Relaxed structures: P63/mmc Ti(10-10) on P2/c MgWO4(010)

5 cells of Ti(10-10) on 3 of MgWO4(010), with [0001] along [100]; the film is strained by +0.9% and +0.1% in the plane and −0.3% along its normal. The learned potential PET-MAD placed the film on the substrate, for up to three pairs of terminations. DFT then relaxed up to 6 Å on each side of the interface, with the rest of the substrate held and the rest of the film rigid, and the same atoms of each slab alone.

The interface (Mg24O96Ti50W24), relaxed in r2SCAN+rVV10:
194
Lattice="4.658 0 0 0.1126 14.7225 0 0 0 46.08" pbc="T T F"
O 3.467 2.796 6.565
O 1.235 4.578 6.562
O 3.505 7.704 6.565
O 1.273 9.485 6.562
O 3.542 12.611 6.565
O 1.31 14.393 6.562
Mg 4.661 1.234 7.111
Mg 4.698 6.141 7.111
Mg 4.736 11.049 7.111
W 2.349 3.686 7.624
W 2.386 8.594 7.624
W 2.424 13.501 7.624
O 3.353 0.274 8.144
O 1.312 2.193 8.146
O 3.391 5.181 8.144
O 1.349 7.1 8.146
O 3.428 10.089 8.144
O 1.387 12.008 8.146
O 3.371 2.739 9.328
O 1.337 4.63 9.324
O 3.409 7.646 9.328
O 1.375 9.537 9.324
O 3.446 12.553 9.328
O 1.412 14.445 9.324
W 2.339 1.23 9.795
W 2.376 6.137 9.795
W 2.414 11.044 9.795
Mg 0.028 3.682 10.587
Mg 0.066 8.589 10.587
Mg 0.103 13.497 10.587
O 3.526 0.475 10.897
O 1.146 1.978 10.896
O 3.563 5.383 10.897
O 1.184 6.886 10.896
O 3.601 10.29 10.897
O 1.221 11.793 10.896
O 3.554 2.936 12.256
O 1.161 4.426 12.256
O 3.591 7.843 12.256
O 1.198 9.333 12.256
O 3.629 12.751 12.256
O 1.236 14.241 12.256
Mg 0.009 1.227 12.534
Mg 0.047 6.134 12.534
Mg 0.084 11.042 12.534
W 2.357 3.681 13.365
W 2.395 8.588 13.365
W 2.432 13.496 13.365
O 3.345 0.318 13.793
O 1.331 2.136 13.793
O 3.383 5.225 13.793
O 1.369 7.044 13.793
O 3.42 10.133 13.793
O 1.407 11.951 13.793
O 3.364 2.771 15.004
O 1.35 4.59 15.004
O 3.401 7.679 15.004
O 1.388 9.497 15.004
O 3.439 12.586 15.004
O 1.425 14.405 15.004
W 2.338 1.227 15.431
W 2.376 6.134 15.431
W 2.413 11.042 15.431
Mg 0.028 3.681 16.263
Mg 0.066 8.588 16.263
Mg 0.103 13.496 16.263
O 3.535 0.482 16.54
O 1.142 1.972 16.54
O 3.573 5.389 16.54
O 1.179 6.88 16.54
O 3.61 10.297 16.54
O 1.217 11.787 16.54
O 3.554 2.936 17.907
O 1.161 4.426 17.907
O 3.591 7.843 17.907
O 1.198 9.333 17.907
O 3.629 12.751 17.907
O 1.236 14.241 17.907
Mg 0.009 1.227 18.185
Mg 0.047 6.134 18.185
Mg 0.084 11.042 18.185
W 2.357 3.681 19.017
W 2.395 8.588 19.017
W 2.432 13.496 19.017
O 3.345 0.318 19.444
O 1.331 2.136 19.444
O 3.383 5.225 19.444
O 1.369 7.044 19.444
O 3.42 10.133 19.444
O 1.407 11.951 19.444
O 3.364 2.771 20.655
O 1.35 4.59 20.655
O 3.401 7.679 20.655
O 1.388 9.497 20.655
O 3.439 12.586 20.655
O 1.425 14.405 20.655
W 2.338 1.227 21.082
W 2.376 6.134 21.082
W 2.413 11.042 21.082
Mg 0.028 3.681 21.914
Mg 0.066 8.588 21.914
Mg 0.103 13.496 21.914
O 3.535 0.482 22.191
O 1.142 1.972 22.191
O 3.573 5.389 22.191
O 1.179 6.88 22.191
O 3.61 10.297 22.191
O 1.217 11.787 22.191
O 3.531 2.9 23.478
O 1.18 4.464 23.478
O 1.197 9.332 23.511
O 3.631 12.746 23.526
O 3.569 7.779 23.68
O 1.252 14.302 23.676
Mg 4.598 1.216 23.843
Mg 0.108 6.145 23.844
Mg 4.741 11.033 23.886
W 2.354 3.68 24.586
W 2.344 8.628 24.691
W 2.467 13.448 24.69
O 1.391 11.995 25.148
O 1.06 2.312 25.151
O 3.65 5.046 25.155
O 3.435 10.08 25.154
O 3.437 0.209 25.278
O 1.263 7.151 25.279
O 3.189 2.662 26.134
O 1.522 4.69 26.136
O 1.285 9.619 26.182
O 3.52 12.482 26.222
Mg 4.681 3.681 26.521
O 3.165 7.889 26.599
O 1.635 14.198 26.584
W 1.994 1.375 26.809
W 2.712 5.985 26.811
W 2.417 11.03 26.795
Mg 0.334 8.185 26.938
Mg 4.464 13.953 26.909
O 0.85 2.555 27.938
O 3.846 4.793 27.943
O 3.439 0.649 28.074
O 1.246 6.69 28.055
O 3.67 10.043 28.077
O 1.14 12 28.058
Ti 2.584 8.223 28.616
Ti 2.214 13.8 28.589
Ti 2.314 1.983 29.191
Ti 2.351 5.328 29.176
Ti 2.381 11.005 29.271
Ti 4.664 3.659 29.482
Ti 0.085 6.835 29.643
Ti 4.586 0.441 29.666
Ti 4.684 9.492 29.748
Ti 0.104 12.518 29.712
Ti 2.197 0.584 31.448
Ti 2.347 3.661 31.4
Ti 2.485 6.726 31.433
Ti 2.427 12.586 31.436
Ti 2.371 9.451 31.461
Ti 4.642 2.198 32.006
Ti 0.043 5.108 32.02
Ti 4.733 11.017 32.12
Ti 0.083 8.078 32.279
Ti 4.707 13.946 32.278
Ti 2.328 2.179 33.901
Ti 2.35 5.124 33.901
Ti 2.373 8.068 33.901
Ti 2.396 11.013 33.901
Ti 2.418 13.957 33.901
Ti 4.646 0.709 34.741
Ti 4.669 3.653 34.741
Ti 4.691 6.598 34.741
Ti 4.714 9.542 34.741
Ti 4.736 12.486 34.741
Ti 2.308 0.704 36.434
Ti 2.331 3.649 36.434
Ti 2.353 6.593 36.434
Ti 2.376 9.538 36.434
Ti 2.398 12.482 36.434
Ti 4.648 2.18 37.237
Ti 4.67 5.125 37.237
Ti 4.693 8.069 37.237
Ti 4.715 11.014 37.237
Ti 4.738 13.958 37.237
Ti 2.32 2.164 38.826
Ti 2.342 5.109 38.826
Ti 2.365 8.053 38.826
Ti 2.388 10.998 38.826
Ti 2.41 13.942 38.826
Ti 4.634 0.7 39.613
Ti 4.656 3.645 39.613
Ti 4.679 6.589 39.613
Ti 4.701 9.534 39.613
Ti 4.724 12.478 39.613

The strained slab of P63/mmc Ti(10-10) alone (Ti50), relaxed in r2SCAN+rVV10:
50
Lattice="4.658 0 0 0.1126 14.7225 0 0 0 24" pbc="T T F"
Ti 2.29 2.127 6.629
Ti 2.312 5.071 6.629
Ti 2.335 8.016 6.629
Ti 2.357 10.96 6.629
Ti 2.38 13.905 6.629
Ti 4.609 0.654 7.433
Ti 4.632 3.598 7.433
Ti 4.654 6.543 7.433
Ti 4.677 9.487 7.433
Ti 4.699 12.432 7.433
Ti 2.28 0.655 9.053
Ti 2.302 3.599 9.053
Ti 2.325 6.544 9.053
Ti 2.347 9.488 9.053
Ti 2.37 12.433 9.053
Ti 4.62 2.127 9.882
Ti 4.643 5.072 9.882
Ti 4.665 8.016 9.882
Ti 4.688 10.961 9.882
Ti 4.71 13.905 9.882
Ti 2.293 2.128 11.577
Ti 2.316 5.073 11.577
Ti 2.338 8.017 11.577
Ti 2.361 10.962 11.577
Ti 2.383 13.906 11.577
Ti 4.611 0.657 12.417
Ti 4.634 3.602 12.417
Ti 4.656 6.546 12.417
Ti 4.679 9.491 12.417
Ti 4.701 12.435 12.417
Ti 2.273 0.653 14.109
Ti 2.296 3.597 14.109
Ti 2.318 6.542 14.109
Ti 2.341 9.486 14.109
Ti 2.364 12.431 14.109
Ti 4.613 2.129 14.913
Ti 4.635 5.073 14.913
Ti 4.658 8.018 14.913
Ti 4.68 10.962 14.913
Ti 4.703 13.907 14.913
Ti 2.285 2.113 16.502
Ti 2.308 5.058 16.502
Ti 2.33 8.002 16.502
Ti 2.353 10.947 16.502
Ti 2.375 13.891 16.502
Ti 4.599 0.649 17.288
Ti 4.621 3.593 17.288
Ti 4.644 6.538 17.288
Ti 4.666 9.482 17.288
Ti 4.689 12.427 17.288
